Relaxed structures from a DFT study of cyclo[CCHCHCHCH] adsorbed on Cu(111)

They can include metastable forms and reference structures, such as a clean host or a free molecule. Learned potentials proposed many of the starting structures, and made any amorphous part.

A slab (C5Cu64H4), relaxed in rev-vdW-DF2 with the first 32 atoms held:
73
Lattice="10.2041 0 0 -5.102 8.837 0 0 0 22.5" pbc="T T F"
Cu 1.276 0.736 6
Cu 3.826 0.736 6
Cu 6.378 0.736 6
Cu 8.929 0.736 6
Cu 0 2.946 6
Cu 2.551 2.946 6
Cu 5.102 2.946 6
Cu 7.653 2.946 6
Cu -1.276 5.155 6
Cu 1.275 5.155 6
Cu 3.826 5.155 6
Cu 6.378 5.155 6
Cu -2.551 7.364 6
Cu 0 7.364 6
Cu 2.551 7.364 6
Cu 5.102 7.364 6
Cu 0 0 8.083
Cu 2.551 0 8.083
Cu 5.102 0 8.083
Cu 7.653 0 8.083
Cu -1.276 2.209 8.083
Cu 1.275 2.209 8.083
Cu 3.826 2.209 8.083
Cu 6.378 2.209 8.083
Cu -2.551 4.418 8.083
Cu 0 4.418 8.083
Cu 2.551 4.418 8.083
Cu 5.102 4.418 8.083
Cu -3.827 6.628 8.083
Cu -1.276 6.628 8.083
Cu 1.276 6.628 8.083
Cu 3.826 6.628 8.083
Cu -0.03 1.493 10.138
Cu 2.519 1.492 10.132
Cu 7.619 1.492 10.148
Cu -1.311 3.707 10.139
Cu -2.575 5.902 10.139
Cu 5.067 5.908 10.131
Cu -3.847 8.112 10.127
Cu -1.297 8.116 10.141
Cu 1.237 8.117 10.14
Cu 3.792 8.114 10.139
Cu 5.07 1.519 10.188
Cu 1.25 3.714 10.165
Cu 3.805 3.691 10.172
Cu 6.321 3.686 10.185
Cu 0.009 5.886 10.21
Cu 2.512 5.894 10.169
Cu 1.213 0.727 12.168
Cu 3.792 0.725 12.19
Cu 6.348 0.755 12.216
Cu 8.885 0.759 12.213
Cu 2.481 2.889 12.156
Cu -0.086 2.958 12.168
Cu 7.62 2.961 12.215
Cu -1.317 5.175 12.22
Cu 3.845 5.229 12.16
Cu 6.372 5.19 12.186
Cu -2.584 7.383 12.201
Cu -0.038 7.389 12.22
Cu 2.499 7.426 12.173
Cu 5.077 7.417 12.168
Cu 5.087 2.956 12.415
Cu 1.221 5.187 12.511
C 2.41 4.467 13.928
C 2.53 3.049 14.221
C 3.729 5.007 14.214
H 1.685 2.392 14.441
H 3.924 6.056 14.449
C 3.89 2.738 14.608
C 4.628 3.936 14.6
H 4.231 1.784 15.011
H 5.625 4.069 15.019

A slab (C5Cu64H4), relaxed in rev-vdW-DF2 with the first 32 atoms held:
73
Lattice="10.2041 0 0 -5.102 8.837 0 0 0 22.5" pbc="T T F"
Cu 1.276 0.736 6
Cu 3.826 0.736 6
Cu 6.378 0.736 6
Cu 8.929 0.736 6
Cu 0 2.946 6
Cu 2.551 2.946 6
Cu 5.102 2.946 6
Cu 7.653 2.946 6
Cu -1.276 5.155 6
Cu 1.275 5.155 6
Cu 3.826 5.155 6
Cu 6.378 5.155 6
Cu -2.551 7.364 6
Cu 0 7.364 6
Cu 2.551 7.364 6
Cu 5.102 7.364 6
Cu 0 0 8.083
Cu 2.551 0 8.083
Cu 5.102 0 8.083
Cu 7.653 0 8.083
Cu -1.276 2.209 8.083
Cu 1.275 2.209 8.083
Cu 3.826 2.209 8.083
Cu 6.378 2.209 8.083
Cu -2.551 4.418 8.083
Cu 0 4.418 8.083
Cu 2.551 4.418 8.083
Cu 5.102 4.418 8.083
Cu -3.827 6.628 8.083
Cu -1.276 6.628 8.083
Cu 1.276 6.628 8.083
Cu 3.826 6.628 8.083
Cu 2.529 1.494 10.143
Cu 3.787 3.698 10.133
Cu 6.35 3.696 10.124
Cu -2.572 5.902 10.142
Cu -0.026 5.911 10.144
Cu 2.511 5.909 10.134
Cu 5.062 5.906 10.125
Cu -3.856 8.121 10.137
Cu -1.296 8.123 10.149
Cu 3.791 8.123 10.134
Cu -0.037 1.51 10.169
Cu 5.106 1.475 10.187
Cu 7.619 1.49 10.177
Cu -1.296 3.682 10.188
Cu 1.221 3.689 10.187
Cu 1.246 8.152 10.194
Cu 1.278 0.746 12.179
Cu 8.935 0.708 12.162
Cu 3.798 0.75 12.215
Cu 2.521 2.964 12.21
Cu 5.016 2.982 12.17
Cu 7.567 3.032 12.166
Cu -1.299 5.207 12.201
Cu 1.24 5.182 12.207
Cu 3.781 5.175 12.2
Cu 6.32 5.208 12.166
Cu 2.506 7.341 12.183
Cu -2.582 7.384 12.211
Cu -0.041 7.387 12.21
Cu 5.078 7.36 12.17
Cu -0.006 2.978 12.39
Cu 6.33 0.735 12.523
C 7.495 1.5 13.931
C 8.837 1.007 14.213
C 7.561 2.917 14.243
H 6.692 3.542 14.46
H 3.965 8.805 14.464
C -0.508 2.11 14.593
C -1.296 3.278 14.617
H 0.494 2.015 15.012
H -0.982 4.247 15.003

A slab (C5Cu64H4), relaxed in rev-vdW-DF2 with the first 32 atoms held:
73
Lattice="10.2041 0 0 -5.102 8.837 0 0 0 22.5" pbc="T T F"
Cu 1.276 0.736 6
Cu 3.826 0.736 6
Cu 6.378 0.736 6
Cu 8.929 0.736 6
Cu 0 2.946 6
Cu 2.551 2.946 6
Cu 5.102 2.946 6
Cu 7.653 2.946 6
Cu -1.276 5.155 6
Cu 1.275 5.155 6
Cu 3.826 5.155 6
Cu 6.378 5.155 6
Cu -2.551 7.364 6
Cu 0 7.364 6
Cu 2.551 7.364 6
Cu 5.102 7.364 6
Cu 0 0 8.083
Cu 2.551 0 8.083
Cu 5.102 0 8.083
Cu 7.653 0 8.083
Cu -1.276 2.209 8.083
Cu 1.275 2.209 8.083
Cu 3.826 2.209 8.083
Cu 6.378 2.209 8.083
Cu -2.551 4.418 8.083
Cu 0 4.418 8.083
Cu 2.551 4.418 8.083
Cu 5.102 4.418 8.083
Cu -3.827 6.628 8.083
Cu -1.276 6.628 8.083
Cu 1.276 6.628 8.083
Cu 3.826 6.628 8.083
Cu -0.025 1.484 10.139
Cu 7.618 1.49 10.131
Cu -1.296 3.694 10.127
Cu 1.253 3.698 10.141
Cu 3.787 3.699 10.14
Cu 6.342 3.696 10.139
Cu -2.582 5.912 10.138
Cu -0.033 5.912 10.132
Cu 5.067 5.91 10.148
Cu -3.862 8.126 10.139
Cu 2.56 1.468 10.209
Cu 5.062 1.476 10.169
Cu 2.519 5.938 10.187
Cu -1.301 8.133 10.166
Cu 1.254 8.11 10.172
Cu 3.77 8.105 10.185
Cu 1.233 0.758 12.22
Cu 6.395 0.813 12.16
Cu 8.922 0.772 12.186
Cu -0.034 2.965 12.201
Cu 2.512 2.972 12.22
Cu 5.049 3.008 12.173
Cu 7.627 2.999 12.168
Cu -1.339 5.147 12.168
Cu 1.24 5.144 12.19
Cu 3.795 5.174 12.216
Cu 6.333 5.178 12.213
Cu -0.07 7.309 12.157
Cu -2.638 7.377 12.169
Cu 5.068 7.38 12.215
Cu 2.535 7.375 12.414
Cu 3.771 0.769 12.509
C 4.961 0.052 13.928
C 6.278 0.596 14.214
C -0.017 7.471 14.221
H 6.47 1.646 14.448
H -0.861 6.813 14.442
C 1.343 7.164 14.609
C 2.077 8.365 14.602
H 1.686 6.213 15.015
H 3.074 8.502 15.02

A slab (C5Cu64H4), relaxed in rev-vdW-DF2 with the first 32 atoms held:
73
Lattice="10.2041 0 0 -5.102 8.837 0 0 0 22.5" pbc="T T F"
Cu 1.276 0.736 6
Cu 3.826 0.736 6
Cu 6.378 0.736 6
Cu 8.929 0.736 6
Cu 0 2.946 6
Cu 2.551 2.946 6
Cu 5.102 2.946 6
Cu 7.653 2.946 6
Cu -1.276 5.155 6
Cu 1.275 5.155 6
Cu 3.826 5.155 6
Cu 6.378 5.155 6
Cu -2.551 7.364 6
Cu 0 7.364 6
Cu 2.551 7.364 6
Cu 5.102 7.364 6
Cu 0 0 8.083
Cu 2.551 0 8.083
Cu 5.102 0 8.083
Cu 7.653 0 8.083
Cu -1.276 2.209 8.083
Cu 1.275 2.209 8.083
Cu 3.826 2.209 8.083
Cu 6.378 2.209 8.083
Cu -2.551 4.418 8.083
Cu 0 4.418 8.083
Cu 2.551 4.418 8.083
Cu 5.102 4.418 8.083
Cu -3.827 6.628 8.083
Cu -1.276 6.628 8.083
Cu 1.276 6.628 8.083
Cu 3.826 6.628 8.083
Cu -0.036 1.488 10.132
Cu 2.52 1.501 10.127
Cu 5.079 1.485 10.129
Cu 1.24 3.706 10.139
Cu 3.795 3.709 10.14
Cu -2.582 5.903 10.147
Cu -0.027 5.9 10.142
Cu 5.066 5.897 10.138
Cu -3.862 8.114 10.137
Cu -1.301 8.115 10.139
Cu 7.626 1.5 10.175
Cu -1.326 3.686 10.187
Cu 6.368 3.681 10.183
Cu 2.516 5.951 10.208
Cu 1.26 8.115 10.173
Cu 3.78 8.115 10.165
Cu 1.273 0.755 12.17
Cu 3.757 0.754 12.17
Cu 6.269 0.773 12.163
Cu 8.972 0.767 12.162
Cu -0.014 2.99 12.194
Cu 2.51 2.972 12.203
Cu 5.038 2.986 12.185
Cu -1.316 5.181 12.211
Cu 1.234 5.17 12.211
Cu 3.788 5.173 12.217
Cu 6.34 5.18 12.211
Cu -0.068 7.348 12.173
Cu 5.092 7.348 12.168
Cu -2.588 7.379 12.21
Cu 7.619 2.994 12.393
Cu 2.504 7.354 12.507
C 2.529 8.745 13.915
C 8.791 0.728 14.226
C 6.494 0.765 14.219
H 9.781 0.327 14.459
H 5.495 0.393 14.463
C 6.96 2.077 14.617
C 8.366 2.053 14.62
H -1.19 2.833 15.022
H 6.338 2.871 15.029

A slab (C5Cu64H4), relaxed in rev-vdW-DF2 with the first 32 atoms held:
73
Lattice="10.2041 0 0 -5.102 8.837 0 0 0 22.5" pbc="T T F"
Cu 1.276 0.736 6
Cu 3.826 0.736 6
Cu 6.378 0.736 6
Cu 8.929 0.736 6
Cu 0 2.946 6
Cu 2.551 2.946 6
Cu 5.102 2.946 6
Cu 7.653 2.946 6
Cu -1.276 5.155 6
Cu 1.275 5.155 6
Cu 3.826 5.155 6
Cu 6.378 5.155 6
Cu -2.551 7.364 6
Cu 0 7.364 6
Cu 2.551 7.364 6
Cu 5.102 7.364 6
Cu 0 0 8.083
Cu 2.551 0 8.083
Cu 5.102 0 8.083
Cu 7.653 0 8.083
Cu -1.276 2.209 8.083
Cu 1.275 2.209 8.083
Cu 3.826 2.209 8.083
Cu 6.378 2.209 8.083
Cu -2.551 4.418 8.083
Cu 0 4.418 8.083
Cu 2.551 4.418 8.083
Cu 5.102 4.418 8.083
Cu -3.827 6.628 8.083
Cu -1.276 6.628 8.083
Cu 1.276 6.628 8.083
Cu 3.826 6.628 8.083
Cu -0.036 1.495 10.134
Cu 2.522 1.494 10.137
Cu 5.081 1.495 10.149
Cu 3.805 3.703 10.143
Cu -2.578 5.905 10.125
Cu 5.063 5.907 10.133
Cu -3.867 8.115 10.125
Cu -1.296 8.111 10.142
Cu 1.249 8.12 10.144
Cu 3.787 8.118 10.133
Cu 7.624 1.524 10.194
Cu -1.31 3.699 10.177
Cu 1.238 3.719 10.17
Cu 6.381 3.684 10.187
Cu -0.02 5.891 10.188
Cu 2.496 5.898 10.187
Cu 1.252 0.732 12.17
Cu 8.883 0.713 12.182
Cu 3.796 0.756 12.211
Cu 6.336 0.759 12.21
Cu 0.006 2.916 12.162
Cu 2.554 2.955 12.18
Cu 5.073 2.959 12.215
Cu -1.361 5.241 12.166
Cu 3.797 5.173 12.21
Cu 6.292 5.19 12.171
Cu -2.608 7.416 12.166
Cu -0.023 7.416 12.2
Cu 2.516 7.391 12.207
Cu 5.057 7.384 12.2
Cu 1.269 5.187 12.39
Cu 7.606 2.943 12.523
C -1.432 3.705 13.931
C -0.091 3.209 14.213
C -1.362 5.122 14.243
H 0.135 2.169 14.465
H -2.229 5.75 14.46
C 0.77 4.309 14.594
C -0.014 5.479 14.616
H 1.772 4.211 15.012
H 0.303 6.448 15.003
